Relaxed structures: amorphous Ge40As10Te43S7

A learned potential made each cell by melting and quenching, and DFT then relaxed it at 0 K.

A cell of the glass, with its volume free (10 As, 40 Ge, 7 S and 43 Te atoms), relaxed in r2SCAN+rVV10:
100
Lattice="14.5498 0 0 0 14.5498 0 0 0 14.5498" pbc="T T T"
Ge 3.535 0.374 0.079
Te 9.247 8.562 0.585
Ge 6.839 10.008 0.66
Te 10.925 4.131 0.845
Te 3.429 10.524 0.944
Ge 11.449 0.191 0.975
Te 1.108 14.496 1.057
Te 2.437 6.369 1.532
Te 6.741 3.924 1.592
As 12.701 2.336 1.704
Ge 8.939 2.555 1.691
Te 5.071 0.39 2.14
Ge 2.13 12.329 2.336
As 8.232 13.529 2.329
Ge 3.633 8.445 2.635
Te 10.751 12.909 2.746
As 13.156 6.752 2.763
Ge 7.426 11.225 2.836
Te 6.097 7.686 3.032
Te 12.544 9.238 3.036
Ge 10.059 8.464 3.062
S 0.083 11.655 3.078
Te 2.436 3.295 3.451
Ge 1.723 0.831 3.626
Ge 0.888 6.641 3.639
As 9.674 6.116 3.959
Ge 3.548 13.659 3.978
Te 9.912 2.059 4.069
Ge 8.145 0.136 4.506
Te 5.331 11.347 4.488
Te 9.154 10.346 4.642
S 14.307 0.535 4.68
Ge 12.011 6.047 4.834
Te 2.217 8.57 4.895
Ge 14.37 12.858 4.959
Ge 0.862 4.609 5.076
Te 6.3 1.84 5.175
Te 12.987 3.638 5.154
Ge 6.757 8.845 5.453
Te 5.045 4.842 5.972
Ge 4.678 0.06 6.051
Ge 4.634 7.457 6.209
Te 8.664 6.922 6.251
Te 1.909 12.058 6.287
Te 12.247 12.509 6.3
S 8.456 13.408 6.344
Ge 6.322 12.682 6.648
Ge 12.223 6.813 7.194
Te 3.065 1.631 7.366
Te 9.209 3.391 7.447
Te 1.547 5.076 7.567
Te 11.226 9.178 7.573
As 0.057 7.222 7.734
Ge 13.557 10.562 7.658
Ge 6.931 5.317 7.85
Ge 1.736 14.005 7.972
As 12.345 1.258 8.265
Te 7.196 10.815 8.29
Ge 11.133 4.949 8.552
Te 4.595 7.449 8.843
S 6.879 0.727 9.09
Ge 14.201 14.405 9.24
As 4.89 10.032 9.3
S 3.096 12.902 9.394
Ge 8.696 1.985 9.649
Te 12.966 3.407 9.651
Te 10.505 0.089 9.813
Te 8.252 7.373 9.91
Te 13.145 12.104 10.001
Te 5.148 4.001 10.239
Ge 14.505 7.459 10.257
Ge 9.993 5.586 10.626
Ge 5.409 1.4 10.666
Te 1.627 9.474 10.739
Ge 3.311 14.542 10.896
As 12.285 8.303 10.984
Te 0.968 1.163 11.111
Te 9.727 10.901 11.537
Ge 8.787 3.643 11.571
Te 1.114 5.592 11.579
Te 5.669 9.7 11.837
Ge 0.236 11.399 12.041
Ge 7.227 12.102 12.028
Ge 12.606 1.55 12.227
As 6.671 4.843 12.189
Ge 8.24 8.72 12.192
Te 11.661 6.275 12.469
Te 6.785 0.757 12.8
Ge 13.056 9.744 12.874
Te 3.709 12.957 12.915
Ge 10.421 2.56 13.172
Ge 1.793 7.886 13.164
Te 12.454 13.595 13.45
Te 3.394 2.817 13.694
Ge 6.007 3.078 13.764
Ge 10.97 10.864 14.03
Te 14.161 2.786 14.152
S 14.337 8.44 14.212
S 7.419 12.074 14.292
As 9.298 0.828 14.541

A cell of the glass, with its volume free (10 As, 40 Ge, 7 S and 43 Te atoms), relaxed in r2SCAN+rVV10:
100
Lattice="14.4093 0 0 0 14.4093 0 0 0 14.4093" pbc="T T T"
Ge 9.27 10.982 0.016
Ge 11.014 2.009 0.111
Ge 12.988 12.495 0.193
Te 7.125 1.246 0.309
Ge 8.842 3.228 0.34
Te 6.38 10.338 0.288
Ge 6.449 6.388 0.36
S 4.958 4.434 0.491
Te 11.934 5.731 0.719
Ge 2.732 7.19 1.258
Te 13.394 1.962 1.411
Te 11.761 10.535 1.614
Ge 2.191 11.081 1.698
S 4.843 7.61 1.935
Ge 9.85 6.763 1.996
Te 3.669 0.949 2.05
Ge 6.26 12.525 2.09
Ge 2.19 4.888 2.156
Ge 1.505 2.452 2.304
Te 0.964 8.841 2.273
Te 8.293 4.671 2.502
Ge 5.465 3.105 2.557
Te 0.52 12.871 2.584
Ge 10.412 12.677 2.996
Te 9.647 1.089 3.303
Te 4.175 11.351 3.435
Te 0.147 5.797 3.567
As 8.126 11.39 3.555
S 3.886 4.599 3.721
As 7.574 8.933 3.874
Ge 5.311 6.545 4.067
As 9.938 8.127 4.165
Ge 13.564 11.028 4.163
Te 6.086 0.25 4.515
Ge 3.458 13.902 4.457
Te 1.175 2.12 4.96
Te 11.276 4.534 4.967
Te 11.865 12.778 5.205
Te 3.348 7.957 5.412
Ge 10.015 2.163 5.577
As 9.244 6.163 5.582
Ge 7.275 12.602 5.559
Ge 0.873 4.59 5.736
Te 13.216 8.286 5.912
S 0.897 11.142 6.002
Ge 7.152 8.971 6.345
S 8.095 2.517 6.745
Ge 2.9 5.809 6.785
Te 5.56 11.044 6.829
Ge 13.079 4.596 6.968
Te 5.364 4.804 6.959
Ge 2.259 12.755 7.041
S 8.718 13.265 7.094
Te 9.468 9.804 7.269
As 11.348 1.012 7.359
Ge 9.961 7.274 7.699
Ge 0.254 9.695 7.705
Ge 6.041 7.181 7.819
Ge 12.415 6.797 7.897
Te 0.248 14.402 8.064
Te 5.059 0.313 8.167
Ge 9.4 1.993 8.512
Ge 4.144 8.781 8.542
As 12.624 2.78 8.57
Te 12.415 11.165 8.797
Ge 7.148 12.957 8.888
Te 2.255 6.894 9.092
Te 10.472 4.245 9.244
Te 1.854 3.291 9.416
Te 8.042 6.666 9.448
Te 2.335 11.416 9.608
Ge 3.64 13.746 10.091
Ge 1.586 0.849 10.176
Te 13.466 6.949 10.315
Te 8.446 0.614 10.512
Ge 14.187 12.472 10.46
As 4.754 5.303 10.882
Te 5.612 9.15 11.047
Ge 11.679 9.952 11.057
As 6.521 3.609 11.343
As 11.124 7.533 11.311
Ge 10.804 13.779 11.348
Te 9.446 11.261 11.582
Ge 2.802 4.005 11.724
Te 5.549 13.298 11.851
S 0.345 0.552 12.093
Te 11.692 2.798 12.14
Ge 5.045 7.044 12.643
Te 13.756 10.552 12.56
Te 8.345 4.894 12.74
Ge 4.772 11.019 12.791
Te 3.282 1.75 12.971
Te 2.565 7.765 13.129
Ge 14.041 2.479 13.232
Te 0.825 4.898 13.205
Ge 5.56 2.798 13.413
As 11.786 7.974 13.704
Te 2.502 11.996 13.685
Te 10.299 13.9 14.034
Te 9.125 8.187 14.186

A cell of the glass, with its volume free (10 As, 40 Ge, 7 S and 43 Te atoms), relaxed in r2SCAN+rVV10:
100
Lattice="14.4635 0 0 0 14.4635 0 0 0 14.4635" pbc="T T T"
Ge 13.256 2.458 0.016
S 2.88 9.364 0.1
Ge 5.421 4.227 0.268
Te 2.549 1.054 0.649
Te 14.182 4.828 0.649
Ge 12.633 10.425 0.694
S 8.781 8.388 0.785
Ge 8.411 6.222 1.125
Te 8.376 2.055 1.284
Te 8.972 12.26 1.341
Ge 1.531 7.93 1.388
As 10.517 5.024 1.501
Ge 2.285 12.615 1.585
Te 4.488 11.087 2.145
Te 12.956 0.971 2.168
Te 0.323 10.333 2.231
Ge 10.727 10.636 2.39
As 5.214 4.389 2.735
S 4.998 0.648 2.829
Ge 1.006 1.232 2.754
Ge 9.503 8.521 3.046
Ge 6.499 2.313 3.083
Te 7.204 5.947 3.421
Ge 11.06 6.568 3.445
Te 3.424 7.622 3.519
As 8.054 13.402 3.537
Te 1.756 3.508 3.687
Ge 13.543 4.044 3.671
Te 13.964 6.794 3.895
Ge 6.105 11.957 3.982
Te 1.797 13.63 4.158
Te 11.777 12.213 4.323
Te 10.306 2.57 4.485
Ge 12.928 9.514 4.486
Te 6.609 9.515 4.828
Ge 3.911 0.834 4.928
Ge 9.946 5.155 5.27
Ge 3.247 9.729 5.322
Te 7.732 2.144 5.401
Ge 9.383 12.51 5.462
Ge 3.032 6.211 5.823
Te 5.111 13.086 6.045
Te 10.718 8.609 6.06
Te 0.507 10.227 6.174
Ge 8.716 10.223 6.154
Ge 0.522 6.16 6.294
Te 13.96 3.736 6.549
Te 5.267 4.849 6.506
Ge 11.595 4.777 7.229
S 3.304 8.081 7.194
Te 13.22 14.391 7.211
As 9.307 14.011 7.486
Te 8.411 6.554 7.802
Ge 0.957 8.171 7.924
S 2.076 1.104 7.974
Te 5.737 1.212 8.168
As 12.015 10.725 8.366
Ge 11.349 13.126 8.564
Ge 1.113 13.511 8.62
Te 7.819 10.18 8.72
Te 4.213 11.24 8.748
Te 10.534 2.923 8.759
Te 12.609 6.607 8.93
Ge 4.931 4.941 9.128
Ge 7.885 12.777 9.177
Te 2.327 5.071 9.35
Ge 8.383 4.312 9.448
Ge 10.214 7.361 9.518
Ge 5.501 13.441 9.52
Ge 1.996 2.483 9.721
Ge 10.219 9.821 9.804
Ge 13.791 0.245 9.95
Ge 5.411 2.731 10.235
Te 13.954 2.797 10.341
Te 13.788 10.721 10.276
Te 6.013 6.979 10.37
As 11.544 14.164 10.804
Te 2.227 8.375 11.172
Ge 3.755 10.503 11.225
Te 7.581 2.324 11.646
Te 9.394 5.936 11.603
As 3.536 2.031 11.653
Te 8.528 12.789 11.721
Ge 4.321 14.145 11.653
Ge 12.14 11.997 11.873
As 11.798 4.94 12.087
As 10.063 10.665 12.118
Te 2.342 12.508 12.167
Ge 4.192 7.051 12.314
Te 5.955 10.184 12.672
Te 0.621 1.147 13.113
Te 11.03 2.625 13.102
Te 12.751 8.428 13.431
Te 3.173 5.008 13.613
S 6.99 5.639 13.931
S 13.037 12.302 13.917
Te 5.617 14.003 13.924
Ge 6.458 2.019 13.999
Ge 11.968 6.052 14.316
As 4.906 8.381 14.271

A cell of the glass, with its volume free (10 As, 40 Ge, 7 S and 43 Te atoms), relaxed in r2SCAN+rVV10:
100
Lattice="14.3433 0 0 0 14.3433 0 0 0 14.3433" pbc="T T T"
Ge 1.603 9.072 0.296
As 8.846 3.367 0.4
Ge 9.851 5.675 0.371
Ge 6.27 12.104 0.435
Te 11.27 2.182 0.542
Te 13.949 5.618 0.569
Te 8.538 7.879 0.812
Te 5.993 4.722 0.922
Te 3.591 13.083 0.896
Te 3.941 8.068 1.365
Ge 3.35 5.247 1.457
Ge 13.581 13.811 1.708
Te 14.173 11.112 1.866
Te 10.166 11.28 1.92
Ge 11.765 5.632 1.98
Te 7.885 0.368 2.229
Te 3.166 2.291 2.226
S 6.341 10.843 2.335
Ge 6.816 6.698 2.62
Ge 2.066 12.059 2.812
Ge 5.74 2.893 3.069
Ge 11.513 3.238 3.061
S 13.601 2.288 3.355
Ge 7.957 12.105 3.407
Te 11.83 7.715 3.57
Te 11.505 13.152 3.626
Ge 9.969 1.105 3.683
Te 8.633 5.017 3.747
Te 1.141 5.861 3.947
S 1.509 13.906 3.945
As 3.264 10.268 4.025
Ge 2.616 3.664 4.357
Ge 9.545 7.214 4.785
As 8.097 9.31 4.91
Te 5.125 14.074 4.946
Te 4.905 4.588 5.144
Ge 0.197 12.567 5.408
Te 1.277 9.234 5.478
Ge 13.68 2.232 5.596
As 5.779 8.694 5.601
Ge 3.98 11.896 5.717
Te 8.359 1.53 5.833
Ge 2.834 6.825 5.884
Ge 7.452 13.272 6.048
Ge 13.756 6.39 6.168
Te 1.816 2.231 6.323
Te 12.392 10.283 6.442
Te 12.143 4.16 6.493
Te 12.806 14.323 6.558
S 5.514 10.634 6.804
As 9.891 7.013 7.232
Ge 8.821 9.251 7.277
S 1.354 5.644 7.385
As 7.691 5.842 7.368
Te 2.1 12.471 7.497
Te 10.181 11.446 7.611
As 5.93 7.486 7.835
Ge 1.994 9.828 8.104
Te 10.016 1.839 8.221
Te 5.71 2.09 8.436
Ge 6.894 14.07 8.482
Ge 13.83 9.91 8.673
As 7.098 9.285 9.035
Ge 13.861 3.175 9.208
Ge 8.913 5.431 9.489
Te 12.91 7.58 9.498
Te 1.726 1.246 9.59
Ge 1.323 6.481 9.613
As 9.1 14.203 9.716
Te 5.251 12.618 9.9
Te 3.907 5.406 10.067
Te 12.801 11.742 10.246
Te 11.919 2.076 10.781
S 0.208 4.685 10.846
Te 8.441 7.831 10.758
Ge 6.339 2.184 10.936
Ge 10.738 9.77 10.889
Ge 3.487 14.189 11.02
Te 6.986 4.686 11.459
Ge 14.088 0.333 11.558
Ge 2.303 3.305 11.659
Te 1.822 12.285 11.745
As 8.208 0.861 11.79
Te 1.66 8.412 11.962
Te 8.865 11.386 12.043
Ge 9.156 3.25 12.242
Te 10.883 5.62 12.286
Ge 13.342 7.137 12.34
Ge 3.686 6.663 12.377
Te 4.534 1.546 12.746
Te 5.435 10.265 12.773
Ge 13.67 10.984 12.78
Ge 12.96 3.637 13.14
Te 11.78 9.096 13.37
Te 0.681 1.864 13.625
S 2.577 5.052 13.571
Te 12.356 13.224 13.586
Ge 5.697 7.643 13.685
Ge 3.037 10.959 13.677
Ge 9.63 12.989 14.055

A cell of the glass, with its volume free (10 As, 40 Ge, 7 S and 43 Te atoms), relaxed in r2SCAN+rVV10:
100
Lattice="14.4351 0 0 0 14.4351 0 0 0 14.4351" pbc="T T T"
Ge 13.971 12.796 0.002
Ge 9.334 9.349 0.332
Te 0.03 0.877 0.614
Te 2.691 9.124 0.551
Ge 1.71 11.577 0.632
Te 5.734 7.345 0.705
Te 4.115 2.296 0.816
Te 11.614 12.428 1.217
Ge 11.565 9.726 1.455
Ge 10.975 4.746 1.615
Ge 7.331 9.14 1.815
As 7.693 1.672 1.903
As 8.663 5.508 1.863
S 12.232 6.585 1.918
Te 6.095 11.469 1.991
Ge 5.516 0.322 2.098
Te 1.277 4.836 2.665
Te 2.403 12.657 2.894
Te 11.753 2.745 3.042
Te 9.185 0.031 3.31
Ge 3.088 2.996 3.336
Ge 7.574 3.791 3.273
Te 0.303 9.296 3.43
Te 5.244 5.079 3.456
Ge 7.555 12.455 3.931
Te 12.486 12.914 3.892
Ge 9.323 6.544 4.016
Te 0.899 1.147 4.176
Ge 11.856 6.76 4.178
As 7.625 8.433 4.18
Ge 12.166 9.314 4.287
Ge 0.395 11.789 4.379
Te 5.154 1.084 4.741
Te 9.145 10.516 4.75
Ge 0.485 3.673 4.837
Ge 12.492 4.416 4.987
S 3.471 8.112 4.962
Te 8.511 4.564 5.648
Ge 1.535 8.845 5.909
As 6.328 13.403 5.897
Ge 5.157 4.664 6.176
Ge 2.67 0.699 6.263
Te 11.939 0.978 6.377
Te 0.299 6.541 6.435
Te 3.457 11.826 6.372
Te 2.606 3.6 6.611
Ge 4.456 7.133 6.754
As 10.111 13.514 6.822
As 8.079 0.512 6.916
Te 12.377 10.032 6.942
Ge 0.788 11.258 6.943
Ge 11.28 3.758 7.082
Te 6.572 8.564 7.464
Te 10.617 6.562 7.805
Ge 12.992 7.677 7.956
Te 0.462 13.998 8.218
Te 13.697 3.612 8.469
S 7.611 11.644 8.571
Te 4.827 14.405 8.655
Te 3.122 8.13 8.851
Ge 12.608 0.987 9.022
Ge 3.559 12.04 8.997
Ge 5.706 10.522 9.062
Ge 7.648 13.827 9.118
Te 9.631 3.093 9.428
Te 10.488 13.361 9.413
Te 5.429 3.641 9.594
As 1.602 6.159 9.643
Te 0.455 10.289 9.803
Ge 10.307 5.58 10.33
As 13.869 7.275 10.273
As 12.856 5.029 10.488
Ge 1.352 12.847 10.499
Ge 4.41 1.508 10.713
Te 10.343 9.9 10.766
S 6.327 7.029 11.088
Ge 7.593 0.24 11.481
Te 1.927 1.756 11.504
Ge 12.84 10.673 11.504
Ge 8.734 2.401 11.788
Ge 5.696 5.005 11.785
Ge 2.285 6.551 12.038
Te 6.239 10.684 11.963
Te 13.088 13.227 11.996
Ge 11.209 7.639 12.222
S 5.561 0.585 12.401
As 3.003 8.916 12.38
Ge 13.983 3.781 12.504
Ge 5.391 8.296 12.694
Ge 8.769 10.78 12.788
S 3.8 5.116 12.977
Te 10.708 1.601 13.363
Te 7.411 3.965 13.426
Te 8.771 13.327 13.403
Te 11.444 4.268 13.494
Te 3.401 12.833 13.555
Te 0.4 6.013 13.726
S 9.422 7.42 13.654
Te 13.086 9.226 13.709
Ge 2.38 0.776 13.934

A cell of the glass, with its volume free (10 As, 40 Ge, 7 S and 43 Te atoms), relaxed in r2SCAN+rVV10:
100
Lattice="14.425 0 0 0 14.425 0 0 0 14.425" pbc="T T T"
Te 8.9 4.139 0.291
As 2.486 8.846 0.254
Ge 14.22 2.791 0.435
Ge 4.251 2.291 0.558
Te 6.538 0.931 0.748
Ge 1.783 13.293 0.697
Ge 6.707 5.667 0.819
S 11.129 7.324 0.799
Te 14.38 9.421 0.791
Ge 10.565 0.713 1.306
Te 5.222 11.889 1.387
Ge 10.382 5.565 1.957
Ge 14.006 6.634 2.226
Ge 3.329 10.197 2.159
Te 2.416 0.911 2.289
Te 8.987 12.904 2.252
Te 7.895 9.266 2.438
Te 12.615 4.299 2.543
Te 5.511 3.658 2.565
Ge 5.767 7.589 2.622
Te 11.713 10.345 2.582
S 1.89 11.907 2.743
Te 12.73 0.094 2.989
Te 2.049 5.856 3.004
Te 9.589 2.448 3.343
Ge 3.778 13.225 3.536
Ge 14.108 9.845 3.785
Ge 11.093 12.511 3.816
As 7.153 13.795 3.923
Ge 9.16 6.269 4.065
Ge 3.176 3.499 4.163
S 13.471 7.562 4.307
Te 4.107 9.116 4.352
As 6.716 6.145 4.456
As 9.283 8.694 4.636
Ge 11.939 2.068 4.755
Ge 8.5 0.993 5.232
Te 4.81 1.225 5.514
Ge 1.246 6.764 5.496
Te 7.173 11.717 5.521
Te 0.547 1.46 5.91
As 7.24 8.073 5.962
Te 3.92 5.299 6.133
As 7.007 2.723 6.18
Te 9.923 4.9 6.219
Te 2.934 12.049 6.23
Te 13.47 12.001 6.243
Ge 10.681 12.086 6.263
S 14.18 5.157 6.613
Ge 2.665 0.205 6.834
Te 10.541 0.353 6.767
Ge 1.949 9.368 6.97
Ge 5.51 12.902 7.204
Te 11.757 8.157 7.494
Ge 0.757 3.426 7.619
Ge 8.457 6.645 7.582
Ge 13.114 10.287 8.144
Ge 3.042 4.094 8.232
Ge 6.868 1.99 8.509
Te 4.043 8.649 8.55
Ge 5.447 10.855 8.707
Te 6.514 5.434 8.877
S 0.655 9.551 8.913
S 2.831 0.52 9.046
Ge 13.739 6.804 9.044
Ge 4.409 2.145 9.081
Te 7.84 14.056 9.115
Te 7.968 10.069 9.33
Ge 9.616 7.855 9.507
Te 13.187 0.577 9.791
Ge 14.111 3.027 9.838
As 8.024 3.592 9.908
Te 12.09 4.652 9.963
Te 11.807 11.599 9.971
Te 2.376 5.808 10.075
S 4.797 11.927 10.68
Ge 11.051 9.324 11.034
Ge 6.076 13.757 11.036
Ge 6.432 7.233 11.437
As 1.547 3.607 11.463
Te 4.764 1.595 11.656
Te 9.057 6.39 11.742
Te 13.231 8.05 11.68
Te 0.945 11.47 11.806
Ge 7.513 10.783 12.053
Ge 7.094 3.04 12.26
Ge 13.156 0.557 12.399
Ge 12.123 5.678 12.583
As 3.158 10.384 12.814
Te 5.372 5.091 12.922
Te 1.201 0.936 13.033
Te 7.491 13.317 13.194
Te 0.445 5.084 13.337
Te 9.875 10.094 13.277
Te 11.848 2.506 13.534
Te 6.072 9.098 13.562
Te 12.04 12.964 13.656
As 3.786 12.618 13.771
Ge 14.38 11.888 14.13
Ge 8.909 7.782 14.41
